Relaxed structures from a DFT study of a recoiling Si atom in SiC (P63mc); 4H polytype, on one of the polytype's inequivalent sites, bonded to 4 C, 192-atom cell at 0 K, 22° from pointing at a bonded neighbour, on a line that passes 0.7 Å from the C atom 1.8 Å ahead

They can include metastable forms, forms that only their symmetry keeps from distorting, and reference structures, such as a clean host or a free molecule. Many lattices were held, and may come from another functional. Learned potentials proposed many of the starting structures, and made any amorphous part.

A supercell after a recoil (96 C and 96 Si atoms), relaxed in r2SCAN:
192
Lattice="-9.2314 0 10.075 9.2314 0 10.075 9.2314 10.6595 0" pbc="T T T"
Si 0.04 0.05 0.16
C 1.626 2.627 1.986
C 3.222 5.392 2.001
C 0.05 0.042 2.052
C 6.227 5.385 2.085
C 7.74 8.081 2.09
Si 1.854 4.336 2.531
Si 0.058 1.805 2.668
Si 3.156 1.767 2.685
Si 4.726 4.473 2.701
Si 6.21 7.175 2.703
Si 10.821 9.794 2.691
Si 7.714 9.868 2.697
C 1.781 4.381 4.42
C 0.095 1.816 4.562
C 3.136 1.79 4.571
C 4.708 4.471 4.583
C 7.777 4.455 4.586
C 3.16 7.136 4.573
C 6.222 7.144 4.588
C 9.286 7.139 4.595
C 4.688 9.818 4.595
C 7.752 9.82 4.589
C 10.82 9.804 4.58
Si 0.063 0.034 5.206
Si 3.124 0.033 5.217
Si -3 0.059 5.207
Si -1.402 2.687 5.223
Si 1.626 2.665 5.199
Si 4.651 2.69 5.235
Si 3.193 5.365 5.205
Si 6.236 5.363 5.219
Si 9.307 5.359 5.218
Si 4.698 8.037 5.211
Si 7.753 8.035 5.21
Si 10.821 8.032 5.21
C -6.092 0.034 7.109
C -3.019 0.048 7.094
C 0.051 0.047 7.089
C 3.119 0.054 7.087
C 6.194 0.061 7.093
C -1.467 2.732 7.1
C 1.592 2.722 7.065
C 4.667 2.711 7.095
C 7.75 2.697 7.093
C 3.128 5.368 7.071
C 6.213 5.369 7.087
C 9.291 5.367 7.1
C 1.583 8.021 7.104
C 4.671 8.036 7.092
C 7.747 8.031 7.096
C 10.828 8.038 7.1
C 0.042 5.395 7.302
Si -4.55 0.93 7.735
Si -1.482 0.934 7.723
Si 1.597 0.943 7.719
Si 7.73 0.931 7.726
Si 9.279 3.592 7.723
Si 4.676 6.245 7.717
Si 7.743 6.246 7.732
Si 10.824 6.263 7.722
Si 3.135 8.912 7.732
Si 6.21 8.923 7.719
Si 9.284 8.924 7.713
Si 12.356 8.956 7.75
Si 4.653 0.955 7.791
Si -3.015 3.606 7.761
Si 0.075 3.583 7.772
Si 3.145 3.587 7.772
Si 6.196 3.587 7.788
Si 1.629 6.256 7.783
Si -1.557 6.325 7.912
C 4.645 0.806 9.586
C -7.635 0.907 9.589
C -4.561 0.928 9.626
C -1.497 0.932 9.614
C 1.571 0.941 9.611
C 7.747 0.927 9.615
C -3.032 3.614 9.637
C 0.021 3.589 9.648
C 9.326 3.572 9.628
C 2.99 3.67 9.555
C 6.335 3.659 9.572
C 10.832 6.25 9.629
C 4.677 6.252 9.604
C 7.77 6.271 9.642
C 13.92 6.296 9.632
C 0.06 8.931 9.642
C 3.132 8.916 9.617
C 6.204 8.922 9.612
C 9.281 8.92 9.601
C 12.337 8.933 9.647
C -1.492 6.281 9.74
C 1.61 6.283 9.664
C 15.449 8.943 9.668
Si -6.1 0.026 10.231
Si -3.025 0.035 10.241
Si 0.055 0.032 10.2
Si 3.141 0.112 10.246
Si 6.15 0.112 10.24
Si -4.551 2.704 10.249
Si -1.506 2.718 10.229
Si 1.63 2.736 10.199
Si 7.704 2.718 10.191
Si 10.849 2.674 10.186
Si 3.159 5.307 10.232
Si 6.203 5.313 10.193
Si 9.3 5.347 10.188
Si 12.402 5.389 10.203
Si 4.667 8.013 10.222
Si 7.745 8.039 10.211
Si 10.823 8.043 10.215
Si -3.027 5.386 10.287
Si 0.077 5.369 10.27
Si 1.595 8.037 10.26
Si -1.491 8.072 10.291
Si 13.897 8.083 10.258
C -6.1 0.011 12.121
C -3.036 0.027 12.134
C 6.15 0.137 12.148
C -4.566 2.699 12.133
C -1.55 2.72 12.103
C 7.756 2.701 12.105
C 1.514 2.753 12.088
C 3.191 5.289 12.139
C 6.211 5.364 12.107
C 1.604 8.015 12.146
C 4.664 8.018 12.108
C 7.718 8.018 12.107
C 10.827 8.024 12.113
C 13.899 8.075 12.149
C 9.254 10.637 12.083
C 3.067 0.06 12.175
C 9.346 5.338 12.21
C 0.069 5.383 12.16
Si -0.068 1.753 12.616
Si 7.675 4.434 12.654
Si 6.173 7.128 12.741
Si 9.276 7.24 12.671
Si -3.046 1.804 12.777
Si 6.143 1.956 12.763
Si 4.754 4.344 12.77
Si -1.465 4.484 12.771
Si 1.614 4.489 12.764
Si 3.153 7.102 12.76
Si 0.051 7.161 12.778
Si 12.386 7.16 12.757
Si 4.66 9.787 12.759
Si 7.714 9.786 12.766
Si 10.792 9.786 12.757
Si 13.874 9.87 12.779
Si 2.545 1.602 13.091
Si 9.535 5.241 14.081
C 1.003 1.772 14.333
C -0.365 1.555 14.485
C 7.835 4.487 14.607
C 9.35 7.072 14.597
C 6.117 7.154 14.619
C -3.083 1.796 14.66
C 3.375 1.839 14.741
C 6.314 1.848 14.667
C 1.664 4.544 14.668
C 4.728 4.487 14.683
C 3.134 7.166 14.658
C 7.681 9.674 14.661
C 4.651 9.811 14.653
C 10.813 9.766 14.665
Si -3.052 0.022 15.298
Si 3.17 0.028 15.321
Si -1.577 2.687 15.31
Si 4.831 2.73 15.324
Si 3.188 5.417 15.289
Si 6.201 5.444 15.326
Si 10.875 8.001 15.305
Si 4.634 8.064 15.293
Si 9.195 10.525 15.278
Si 1.936 2.86 15.388
Si 7.621 7.944 15.361
Si 8.474 5.851 15.865
C 0.049 0.045 17.144
C 1.627 2.724 17.202
C 4.706 2.711 17.199
C 3.145 5.386 17.182
C 6.186 5.377 17.234
C 4.667 8.062 17.187
C 7.722 8.086 17.256
Si 1.596 0.92 17.775
Si 3.176 3.612 17.826
Si 4.661 6.292 17.826
Si 9.281 8.938 17.83
Si 6.185 8.984 17.858
C 3.159 3.6 19.7

A supercell after a recoil (96 C and 96 Si atoms), relaxed in r2SCAN:
192
Lattice="-9.2314 0 10.075 9.2314 0 10.075 9.2314 10.6595 0" pbc="T T T"
Si 0.041 0.042 0.139
C 0.051 0.035 2.034
C 1.62 2.614 1.977
C 3.211 5.375 1.987
C 6.211 5.381 2.059
C 7.743 8.056 2.068
Si 1.843 4.323 2.518
Si 0.049 1.792 2.656
Si 3.168 1.762 2.673
Si 4.721 4.465 2.688
Si 6.202 7.166 2.681
Si 7.737 9.833 2.68
Si 10.827 9.8 2.674
C 1.761 4.37 4.405
C 0.061 1.817 4.548
C 3.147 1.794 4.558
C 4.696 4.473 4.57
C 7.68 4.637 4.565
C 3.174 7.091 4.552
C 6.188 7.202 4.566
C 9.28 7.174 4.577
C 4.669 9.829 4.564
C 7.746 9.831 4.57
C 10.829 9.819 4.563
Si -3.025 0.043 5.192
Si 0.06 0.036 5.191
Si 3.144 0.036 5.2
Si -1.462 2.68 5.2
Si 1.616 2.659 5.185
Si 4.672 2.697 5.223
Si 3.181 5.342 5.192
Si 6.169 5.449 5.21
Si 9.27 5.407 5.203
Si 10.817 8.048 5.193
Si 4.671 8.055 5.193
Si 7.737 8.051 5.192
C 1.586 2.715 7.05
C -6.1 0.03 7.077
C -3.029 0.041 7.075
C 0.049 0.042 7.071
C 3.128 0.05 7.066
C 6.211 0.058 7.065
C -1.488 2.719 7.075
C 4.66 2.71 7.084
C 7.734 2.733 7.099
C 3.114 5.358 7.06
C 6.184 5.384 7.084
C 9.274 5.373 7.092
C 1.579 8.004 7.083
C 4.655 8.037 7.076
C 7.733 8.03 7.075
C 10.824 8.037 7.078
C 0.029 5.378 7.281
Si -4.563 0.918 7.717
Si -1.489 0.924 7.704
Si 1.602 0.936 7.697
Si 7.745 0.936 7.676
Si -3.036 3.588 7.731
Si 9.274 3.602 7.744
Si 4.651 6.25 7.712
Si 7.723 6.249 7.722
Si 10.812 6.262 7.708
Si 3.123 8.911 7.712
Si 6.198 8.919 7.704
Si 9.277 8.914 7.686
Si 12.356 8.949 7.723
Si 4.667 0.948 7.767
Si 0.065 3.567 7.753
Si 3.132 3.583 7.776
Si 6.169 3.598 7.788
Si 1.615 6.245 7.768
Si -1.569 6.309 7.889
C 4.668 0.792 9.559
C -7.632 0.897 9.588
C -4.56 0.919 9.61
C -1.491 0.922 9.594
C 1.589 0.924 9.581
C 7.754 0.919 9.578
C -3.035 3.596 9.613
C 0.025 3.569 9.63
C 6.305 3.648 9.577
C 9.309 3.568 9.64
C 2.999 3.654 9.567
C 10.822 6.234 9.616
C 1.592 6.278 9.647
C 4.655 6.251 9.599
C 7.751 6.261 9.633
C 13.912 6.281 9.607
C 0.056 8.922 9.622
C 3.125 8.914 9.6
C 6.198 8.915 9.597
C 9.277 8.893 9.562
C 12.338 8.912 9.616
C 15.454 8.919 9.638
C -1.499 6.261 9.717
Si 0.071 0.005 10.149
Si -6.097 0.02 10.221
Si -3.018 0.03 10.226
Si 3.166 0.085 10.193
Si 6.165 0.083 10.197
Si -4.546 2.693 10.246
Si -1.501 2.711 10.218
Si 1.634 2.711 10.204
Si 7.681 2.702 10.175
Si 10.847 2.668 10.176
Si 3.132 5.301 10.217
Si 6.177 5.308 10.182
Si 9.284 5.342 10.182
Si 12.397 5.379 10.194
Si 1.588 8.033 10.242
Si 4.658 8.012 10.209
Si 7.74 8.03 10.194
Si 10.821 8.027 10.19
Si 13.897 8.065 10.228
Si -3.038 5.371 10.263
Si 0.069 5.352 10.252
Si -1.49 8.053 10.266
C 9.301 10.588 11.998
C -6.088 0.008 12.109
C -3.012 0.028 12.123
C 3.142 0.061 12.116
C 6.185 0.064 12.113
C -4.546 2.687 12.13
C -1.51 2.731 12.095
C 1.555 2.68 12.119
C 7.715 2.674 12.094
C 3.124 5.321 12.128
C 6.165 5.338 12.098
C 0.06 5.37 12.144
C 1.593 8.026 12.127
C 4.657 8.018 12.095
C 7.717 8.006 12.09
C 10.843 8.018 12.086
C 13.895 8.046 12.118
C 9.317 5.323 12.194
Si -0.044 1.696 12.57
Si 7.637 4.412 12.645
Si 6.162 1.823 12.745
Si 3.129 7.123 12.748
Si 6.164 7.126 12.727
Si 12.383 7.136 12.738
Si 9.282 7.237 12.652
Si 4.68 9.791 12.747
Si 7.751 9.79 12.744
Si 10.841 9.797 12.717
Si 13.897 9.823 12.743
Si -2.997 1.807 12.772
Si 3.053 1.802 12.789
Si 4.643 4.428 12.76
Si -1.483 4.503 12.758
Si 1.575 4.456 12.768
Si 0.053 7.153 12.761
Si 9.519 5.231 14.055
C -0.14 1.211 14.281
C 6.206 1.838 14.642
C 7.794 4.476 14.589
C 9.351 7.048 14.577
C 6.11 7.139 14.602
C 3.122 7.169 14.644
C 7.732 9.662 14.645
C 10.904 9.654 14.618
C 4.687 9.827 14.638
C -3.002 1.841 14.656
C 3.099 1.817 14.68
C 1.611 4.54 14.669
C 4.668 4.468 14.658
C 0.051 2.36 14.963
Si 9.343 10.4 15.247
Si -2.986 0.041 15.274
Si 3.127 0.012 15.273
Si 4.667 2.702 15.296
Si -1.615 2.93 15.315
Si 3.139 5.41 15.279
Si 6.172 5.421 15.301
Si 7.624 7.93 15.34
Si 10.903 7.937 15.281
Si 4.636 8.068 15.273
Si 1.704 2.841 15.449
Si 8.461 5.832 15.844
C 0.076 0.03 17.113
C 4.671 2.698 17.171
C 3.13 5.382 17.171
C 6.168 5.362 17.207
C 4.666 8.057 17.163
C 7.721 8.072 17.235
C 1.644 2.74 17.283
Si 1.602 0.919 17.778
Si 3.17 3.615 17.844
Si 4.649 6.287 17.802
Si 9.281 8.928 17.811
Si 6.19 8.976 17.828
C 3.167 3.596 19.712
